Relaxed structures from a DFT study of these cases:
- an SnS-type monolayer of GeS in its polar form
- an SnS-type monolayer of GeS at the transition state of uniform polarization reversal

They can include metastable forms, forms that only their symmetry keeps from distorting, and reference structures, such as a clean host or a free molecule. Many lattices were held, and may come from another functional.

A free-standing sheet (2 Ge and 2 S atoms), relaxed in r2SCAN+rVV10 with the lattice free:
4
Lattice="4.596 0 0 0 3.5349 0 0 0 17" pbc="T T F"
Ge 2.851 1.767 7.198
S 4.461 0 7.497
S 2.163 1.767 9.503
Ge 0.553 0 9.802

A free-standing sheet (2 Ge and 2 S atoms), relaxed in r2SCAN+rVV10:
4
Lattice="4.596 0 0 0 3.5349 0 0 0 17" pbc="T T F"
Ge 2.852 1.768 7.175
S 4.46 0 7.478
S 2.162 1.767 9.481
Ge 0.553 3.534 9.783

A free-standing sheet (2 Ge and 2 S atoms), relaxed in r2SCAN+rVV10:
4
Lattice="4.596 0 0 0 3.5349 0 0 0 17" pbc="T T F"
S 0.209 0 7.359
Ge 2.507 1.767 7.366
Ge 0.209 0 9.634
S 2.507 1.767 9.641

A free-standing sheet (2 Ge and 2 S atoms), relaxed in r2SCAN+rVV10:
4
Lattice="4.596 0 0 0 3.5349 0 0 0 17" pbc="T T F"
Ge 2.507 1.933 7.346
S 0.209 3.369 7.391
S 2.507 1.602 9.609
Ge 0.209 0.165 9.654

A free-standing sheet (2 Ge and 2 S atoms), relaxed in r2SCAN+rVV10:
4
Lattice="4.596 0 0 0 3.5349 0 0 0 17" pbc="T T F"
Ge 1.899 1.767 7.133
S 0.267 0 7.513
S 2.448 1.767 9.487
Ge 0.817 0 9.867

A free-standing sheet (2 Ge and 2 S atoms), relaxed in r2SCAN+rVV10 while held at one point of the path of reversal:
4
Lattice="4.596 0 0 0 3.5349 0 0 0 17" pbc="T T F"
Ge 1.897 1.767 7.11
S 0.267 0 7.494
S 2.449 1.768 9.465
Ge 0.819 3.534 9.848

A free-standing sheet (2 Ge and 2 S atoms), relaxed in PBEsol with the lattice free:
4
Lattice="4.0314 0 0 0 3.7362 0 0 0 17" pbc="T T F"
Ge 2.373 1.868 7.288
S 0.009 0 7.36
S 2.025 1.868 9.64
Ge 0.357 0 9.712

A free-standing sheet (2 Ge and 2 S atoms), relaxed in PBEsol:
4
Lattice="4.0314 0 0 0 3.7362 0 0 0 17" pbc="T T F"
S 0.183 0 7.319
Ge 2.199 1.868 7.34
Ge 0.183 0 9.66
S 2.199 1.868 9.681

A free-standing sheet (2 Ge and 2 S atoms), relaxed in PBEsol:
4
Lattice="4.0314 0 0 0 3.7362 0 0 0 17" pbc="T T F"
S 0.009 0 7.34
Ge 2.372 1.867 7.267
S 2.026 1.868 9.618
Ge 0.357 0 9.691

A free-standing sheet (2 Ge and 2 S atoms), relaxed in PBEsol:
4
Lattice="4.0314 0 0 0 3.7362 0 0 0 17" pbc="T T F"
Ge 2.199 1.961 7.33
S 0.183 3.644 7.329
Ge 0.183 0.093 9.67
S 2.199 1.775 9.671

A free-standing sheet (2 Ge and 2 S atoms), relaxed in PBEsol:
4
Lattice="4.0314 0 0 0 3.7362 0 0 0 17" pbc="T T F"
S 0.215 0 7.33
Ge 2.019 1.868 7.313
Ge 0.363 0 9.687
S 2.167 1.868 9.67

A free-standing sheet (2 Ge and 2 S atoms), relaxed in PBEsol while held at one point of the path of reversal:
4
Lattice="4.0314 0 0 0 3.7362 0 0 0 17" pbc="T T F"
S 0.215 0.006 7.309
Ge 2.018 1.863 7.292
S 2.167 1.875 9.649
Ge 0.364 3.728 9.666

A free-standing sheet (2 Ge and 2 S atoms), relaxed in LDA with the lattice free:
4
Lattice="3.9646 0 0 0 3.7149 0 0 0 17" pbc="T T F"
Ge 2.322 1.857 7.296
S 0.02 0 7.361
S 2.002 1.857 9.639
Ge 0.34 0 9.704

A free-standing sheet (2 Ge and 2 S atoms), relaxed in LDA:
4
Lattice="3.9646 0 0 0 3.7149 0 0 0 17" pbc="T T F"
S 0.18 0 7.327
Ge 2.162 1.857 7.339
Ge 0.18 0 9.661
S 2.162 1.857 9.673

A free-standing sheet (2 Ge and 2 S atoms), relaxed in LDA:
4
Lattice="3.9646 0 0 0 3.7149 0 0 0 17" pbc="T T F"
S 0.02 0.001 7.34
Ge 2.322 1.856 7.275
S 2.003 1.858 9.618
Ge 0.341 0 9.684

A free-standing sheet (2 Ge and 2 S atoms), relaxed in LDA:
4
Lattice="3.9646 0 0 0 3.7149 0 0 0 17" pbc="T T F"
Ge 2.162 1.948 7.329
S 0.18 3.624 7.336
Ge 0.18 0.091 9.671
S 2.162 1.767 9.664

A free-standing sheet (2 Ge and 2 S atoms), relaxed in LDA:
4
Lattice="3.9646 0 0 0 3.7149 0 0 0 17" pbc="T T F"
S 0.193 0 7.329
Ge 2.074 1.857 7.332
Ge 0.269 0 9.668
S 2.149 1.857 9.671

A free-standing sheet (2 Ge and 2 S atoms), relaxed in LDA while held at one point of the path of reversal:
4
Lattice="3.9646 0 0 0 3.7149 0 0 0 17" pbc="T T F"
Ge 2.165 1.95 7.312
S 0.18 3.622 7.32
S 2.163 1.765 9.647
Ge 0.177 0.092 9.656
